Relaxed structures: P4mm BaTiO3(210) on Fm-3m Mg2Si(111)

2 cells of BaTiO3(210) on 4 of Mg2Si(111), with [001] along [1-21]; the film is strained by +0.6% and −4.1% in the plane and +2.6% along its normal. The learned potential PET-MAD placed the film on the substrate, for up to three pairs of terminations. DFT then relaxed up to 6 Å on each side of the interface, with the rest of the substrate held and the rest of the film rigid, and the same atoms of each slab alone.

The strained slab of P4mm BaTiO3(210) alone (22 Ba, 66 O and 22 Ti atoms), relaxed in r2SCAN+rVV10:
110
Lattice="0 7.7426 0 -8.9404 0 0 0 0 33.6" pbc="T T F"
O -1.19 1.118 7.137
O -1.19 4.99 7.137
O -5.925 3.054 7.608
Ti -1.496 3.055 7.598
O -5.925 6.926 7.608
Ti -1.496 6.926 7.598
Ba -7.505 1.119 8.301
Ba -7.505 4.99 8.301
O -3.058 3.054 8.351
O -3.058 6.926 8.351
O -0.43 3.054 9.04
O -0.43 6.926 9.039
Ti -4.984 3.055 9.057
Ti -4.984 6.926 9.057
O -4.876 1.119 9.339
O -4.876 4.99 9.34
Ba -2.252 1.12 10.241
O -6.7 3.054 10.187
Ba -2.252 4.991 10.241
O -6.7 6.925 10.187
O -8.424 1.118 11.022
O -8.424 4.989 11.022
Ti -8.396 3.056 11.167
O -3.912 3.054 11.154
Ti -8.396 6.927 11.167
O -3.912 6.925 11.154
Ba -5.732 1.121 11.947
O -1.192 3.054 11.904
Ba -5.732 4.992 11.947
O -1.192 6.925 11.904
Ti -3.203 3.062 12.84
Ti -3.203 6.933 12.84
O -3.006 1.115 12.916
O -3.006 4.987 12.916
O -7.51 3.052 12.963
O -7.51 6.923 12.963
Ba -0.439 1.121 13.786
O -4.805 3.051 13.791
Ba -0.439 4.993 13.786
O -4.805 6.922 13.791
O -6.582 1.115 14.741
Ti -6.779 3.062 14.665
O -6.582 4.987 14.741
Ti -6.779 6.933 14.665
O -2.146 3.052 14.788
O -2.146 6.923 14.788
Ba -4.015 1.121 15.611
O -8.381 3.051 15.616
Ba -4.015 4.993 15.611
O -8.381 6.922 15.616
Ti -1.415 3.062 16.49
Ti -1.415 6.933 16.49
O -1.218 1.115 16.566
O -5.722 3.052 16.613
O -1.218 4.987 16.566
O -5.722 6.923 16.613
Ba -7.591 1.121 17.435
O -3.017 3.051 17.44
Ba -7.591 4.993 17.435
O -3.017 6.922 17.44
Ti -4.991 3.062 18.315
Ti -4.991 6.933 18.315
O -4.794 1.115 18.391
O -0.358 3.052 18.438
O -4.794 4.987 18.391
O -0.358 6.923 18.438
Ba -2.227 1.121 19.26
O -6.593 3.051 19.265
Ba -2.227 4.993 19.26
O -6.593 6.922 19.265
Ti -8.567 3.062 20.14
Ti -8.567 6.933 20.14
O -8.37 1.115 20.215
O -8.37 4.987 20.215
O -3.934 3.052 20.262
O -3.934 6.923 20.262
Ba -5.803 1.121 21.085
O -1.229 3.051 21.09
Ba -5.803 4.993 21.085
O -1.229 6.922 21.09
O -3.017 1.116 22.039
O -7.514 3.054 22.022
Ti -3.196 3.06 21.995
O -3.017 4.988 22.039
O -7.514 6.926 22.022
Ti -3.196 6.931 21.995
Ba -0.378 1.119 22.866
O -4.796 3.053 22.918
Ba -0.378 4.99 22.866
O -4.796 6.925 22.918
O -6.591 1.119 23.797
Ti -6.674 3.054 23.807
O -2.13 3.054 23.826
O -6.591 4.99 23.797
Ti -6.674 6.926 23.807
O -2.13 6.925 23.826
O -8.332 3.053 24.772
O -8.332 6.924 24.772
Ba -4.012 1.12 24.934
Ba -4.012 4.991 24.934
Ti -1.418 3.058 25.51
Ti -1.418 6.929 25.51
O -5.853 3.055 25.578
O -5.853 6.926 25.578
O -0.993 1.118 25.778
O -0.993 4.989 25.778
Ba -7.392 1.118 26.333
Ba -7.392 4.989 26.333
O -2.871 3.056 26.434
O -2.871 6.927 26.434

The interface (22 Ba, 56 Mg, 66 O, 28 Si and 22 Ti atoms), relaxed in r2SCAN+rVV10:
194
Lattice="0 7.7426 0 -8.9404 0 0 0 0 60.48" pbc="T T F"
Mg -4.47 2.584 7.634
Mg 0 2.584 7.634
Mg -6.705 6.455 7.634
Mg -2.235 6.455 7.634
Si -4.47 0.001 8.312
Si 0 0.001 8.312
Si -6.705 3.872 8.312
Si -2.235 3.872 8.312
Mg -6.704 1.291 9.303
Mg -2.234 1.291 9.303
Mg -8.939 5.162 9.303
Mg -4.469 5.162 9.303
Mg -8.939 0.001 11.083
Mg -4.469 0.001 11.083
Mg -6.704 3.872 11.083
Mg -2.234 3.872 11.083
Si -6.705 1.291 12.015
Si -2.235 1.291 12.015
Si -4.47 5.162 12.015
Si 0.001 5.162 12.015
Mg -4.47 2.581 12.911
Mg 0 2.581 12.911
Mg -6.705 6.452 12.911
Mg -2.235 6.452 12.911
Mg -6.705 1.29 14.736
Mg -2.235 1.29 14.736
Mg -4.47 5.162 14.736
Mg 0 5.162 14.736
Si -4.47 2.581 15.649
Si 0 2.581 15.649
Si -6.705 6.452 15.649
Si -2.235 6.452 15.649
Mg -4.47 0 16.561
Mg 0 0 16.561
Mg -6.705 3.871 16.561
Mg -2.235 3.871 16.561
Mg -4.47 2.581 18.386
Mg 0 2.581 18.386
Mg -6.705 6.452 18.386
Mg -2.235 6.452 18.386
Si -4.47 0 19.299
Si 0 0 19.299
Si -6.705 3.871 19.299
Si -2.235 3.871 19.299
Mg -6.705 1.29 20.211
Mg -2.235 1.29 20.211
Mg -4.47 5.162 20.211
Mg 0 5.162 20.211
Mg -4.47 0 22.036
Mg 0 0 22.036
Mg -6.705 3.871 22.036
Mg -2.235 3.871 22.036
Si -6.705 1.29 22.949
Si -2.235 1.29 22.949
Si -4.47 5.162 22.949
Si 0 5.162 22.949
Mg -4.47 2.581 23.861
Mg 0 2.581 23.861
Mg -6.705 6.452 23.861
Mg -2.235 6.452 23.861
Mg -6.705 1.29 25.686
Mg -2.235 1.29 25.686
Mg -4.47 5.162 25.686
Mg 0 5.162 25.686
Si -8.933 2.564 26.601
Si -4.47 2.595 26.595
Si -6.706 6.44 26.594
Si -2.237 6.467 26.599
Mg -4.493 0.033 27.512
Mg -2.216 3.904 27.5
Mg -6.721 3.842 27.562
Mg -8.915 7.701 27.564
Mg -0.216 2.478 29.315
Mg -4.332 2.651 29.328
Mg -6.549 6.352 29.314
Mg -2.313 6.554 29.326
Si -4.503 0.012 30.281
Si -2.2 3.855 30.257
Si -0.06 0.019 30.382
Mg -6.708 1.311 30.399
Si -6.62 3.922 30.352
Mg -0.025 5.151 30.635
Mg -4.148 5.215 31.392
Mg -2.512 1.337 31.548
O -3.51 5.174 33.223
O -3.147 1.263 33.393
Ba -7.52 3.139 33.517
Ba -7.458 7.045 33.483
O -4.929 3.152 34.32
O -0.22 1.223 34.382
O -0.216 5.109 34.353
O -4.928 7.078 34.359
Ti -4.647 1.223 34.468
Ti -4.737 5.081 34.525
Ba -2.056 7.023 34.944
Ba -2.055 3.186 34.967
O -6.578 1.242 35.116
O -6.59 5.104 35.097
Ti -8.415 1.225 36.045
O -3.818 1.243 36.097
O -8.315 3.173 36.144
Ti -8.435 5.105 36.052
O -3.796 5.095 36.089
O -8.301 7.035 36.137
O -1.157 1.228 37.003
O -1.149 5.11 36.996
Ba -5.673 7.052 37.049
Ba -5.679 3.153 37.05
Ti -2.948 1.232 37.944
O -2.891 3.17 37.896
O -2.898 7.036 37.892
O -7.377 1.231 37.961
O -7.372 5.104 37.955
Ti -2.958 5.104 37.958
O -4.645 1.233 38.762
Ba -0.278 3.168 38.821
O -4.645 5.102 38.76
Ba -0.279 7.042 38.822
Ti -6.643 1.24 39.674
Ti -6.643 5.111 39.674
O -2.01 1.23 39.797
O -6.446 3.164 39.75
O -2.01 5.101 39.797
O -6.446 7.036 39.75
O -8.245 1.228 40.625
Ba -3.879 3.17 40.62
O -8.245 5.1 40.625
Ba -3.879 7.042 40.62
Ti -1.279 1.24 41.499
Ti -1.279 5.111 41.499
O -5.586 1.23 41.622
O -1.082 3.164 41.575
O -5.586 5.101 41.622
O -1.082 7.036 41.575
O -2.881 1.228 42.45
Ba -7.455 3.17 42.444
O -2.881 5.1 42.45
Ba -7.455 7.042 42.444
Ti -4.855 1.24 43.324
Ti -4.855 5.111 43.324
O -0.222 1.23 43.447
O -4.658 3.164 43.4
O -0.222 5.101 43.447
O -4.658 7.036 43.4
O -6.457 1.228 44.274
Ba -2.091 3.17 44.269
O -6.457 5.1 44.274
Ba -2.091 7.042 44.269
Ti -8.431 1.24 45.149
Ti -8.431 5.111 45.149
O -8.234 3.164 45.225
O -8.234 7.036 45.225
O -3.798 1.23 45.272
O -3.798 5.101 45.272
O -1.093 1.228 46.099
Ba -5.667 3.17 46.094
O -1.093 5.1 46.099
Ba -5.667 7.042 46.094
Ti -3.067 1.24 46.973
O -2.87 3.164 47.049
Ti -3.067 5.111 46.973
O -2.87 7.036 47.049
O -7.374 1.23 47.096
O -7.374 5.101 47.096
O -4.73 1.232 47.912
O -4.73 5.103 47.912
Ba -0.363 3.168 47.978
Ba -0.363 7.04 47.978
Ti -6.62 1.232 48.751
O -2.086 1.232 48.759
Ti -6.62 5.104 48.751
O -2.086 5.104 48.759
O -6.41 3.168 48.951
O -6.41 7.039 48.951
O -8.191 1.233 49.749
Ba -3.698 3.166 49.671
O -8.191 5.104 49.749
Ba -3.698 7.037 49.671
O -1.077 3.169 50.603
O -1.077 7.04 50.603
Ti -1.024 1.232 50.865
Ti -1.024 5.103 50.865
O -5.523 1.233 50.987
O -5.523 5.104 50.987
O -2.888 1.232 51.596
O -2.888 5.103 51.596
Ba -7.397 3.168 51.651
Ba -7.397 7.039 51.651
O -0.05 1.232 52.306
O -0.05 5.103 52.306
Ti -4.439 1.229 52.384
Ti -4.439 5.1 52.384
O -4.733 3.171 52.871
O -4.733 7.043 52.871

The strained slab of P4mm BaTiO3(210) alone (22 Ba, 66 O and 22 Ti atoms), relaxed in r2SCAN+rVV10:
110
Lattice="0 7.7426 0 -8.9404 0 0 0 0 33.6" pbc="T T F"
O -3.168 1.234 7.093
O -3.168 5.106 7.093
Ba -7.484 3.171 7.22
Ba -7.485 7.042 7.22
O -4.978 3.17 7.822
O -4.979 7.042 7.821
O -0.167 1.235 7.966
O -0.167 5.106 7.966
Ti -4.606 1.235 8.054
Ti -4.606 5.106 8.054
Ba -2.036 3.171 8.6
Ba -2.035 7.042 8.6
O -6.596 1.235 8.738
O -6.596 5.106 8.737
Ti -8.403 1.235 9.687
O -3.832 1.234 9.735
O -8.302 3.17 9.745
Ti -8.403 5.106 9.688
O -3.832 5.106 9.735
O -8.302 7.041 9.744
O -1.142 1.234 10.617
Ba -5.658 3.171 10.647
O -1.142 5.105 10.617
Ba -5.658 7.042 10.647
O -2.892 3.169 11.509
O -2.892 7.04 11.509
O -7.374 1.234 11.566
Ti -2.962 1.236 11.555
O -7.374 5.105 11.566
Ti -2.962 5.108 11.556
O -4.645 1.234 12.387
Ba -0.282 3.172 12.447
O -4.645 5.105 12.387
Ba -0.282 7.043 12.447
Ti -6.636 1.242 13.29
Ti -6.636 5.113 13.29
O -2.003 1.232 13.412
O -6.439 3.167 13.366
O -2.003 5.103 13.412
O -6.439 7.038 13.366
O -8.238 1.231 14.24
Ba -3.872 3.172 14.235
O -8.238 5.102 14.24
Ba -3.872 7.044 14.235
Ti -1.272 1.242 15.114
Ti -1.272 5.113 15.114
O -5.579 1.232 15.237
O -1.075 3.167 15.19
O -5.579 5.103 15.237
O -1.075 7.038 15.19
O -2.874 1.231 16.065
Ba -7.448 3.172 16.06
O -2.874 5.102 16.065
Ba -7.448 7.044 16.06
Ti -4.848 1.242 16.939
Ti -4.848 5.113 16.939
O -4.651 3.167 17.015
O -4.651 7.038 17.015
O -0.215 1.232 17.062
O -0.215 5.103 17.062
O -6.45 1.231 17.89
Ba -2.084 3.172 17.885
O -6.45 5.102 17.89
Ba -2.084 7.044 17.885
Ti -8.424 1.242 18.764
O -8.227 3.167 18.84
Ti -8.424 5.113 18.764
O -8.227 7.038 18.84
O -3.791 1.232 18.887
O -3.791 5.103 18.887
O -1.086 1.231 19.714
Ba -5.66 3.172 19.709
O -1.086 5.102 19.714
Ba -5.66 7.044 19.709
Ti -3.06 1.242 20.589
Ti -3.06 5.113 20.589
O -7.367 1.232 20.712
O -2.863 3.167 20.665
O -7.367 5.103 20.712
O -2.863 7.038 20.665
O -4.723 1.234 21.527
O -4.723 5.105 21.527
Ba -0.356 3.171 21.593
Ba -0.356 7.042 21.593
Ti -6.612 1.235 22.366
O -2.079 1.235 22.375
Ti -6.612 5.106 22.366
O -2.079 5.106 22.375
O -6.403 3.17 22.566
O -6.403 7.042 22.566
Ba -3.691 3.168 23.286
Ba -3.691 7.039 23.286
O -8.184 1.235 23.364
O -8.184 5.106 23.364
O -1.07 3.171 24.219
O -1.07 7.042 24.219
Ti -1.017 1.234 24.481
Ti -1.017 5.105 24.481
O -5.516 1.235 24.603
O -5.516 5.107 24.603
O -2.881 1.234 25.212
O -2.881 5.105 25.212
Ba -7.39 3.17 25.266
Ba -7.39 7.042 25.266
O -0.043 1.234 25.921
O -0.043 5.106 25.921
Ti -4.432 1.231 25.999
Ti -4.432 5.102 25.999
O -4.726 3.174 26.487
O -4.726 7.045 26.487
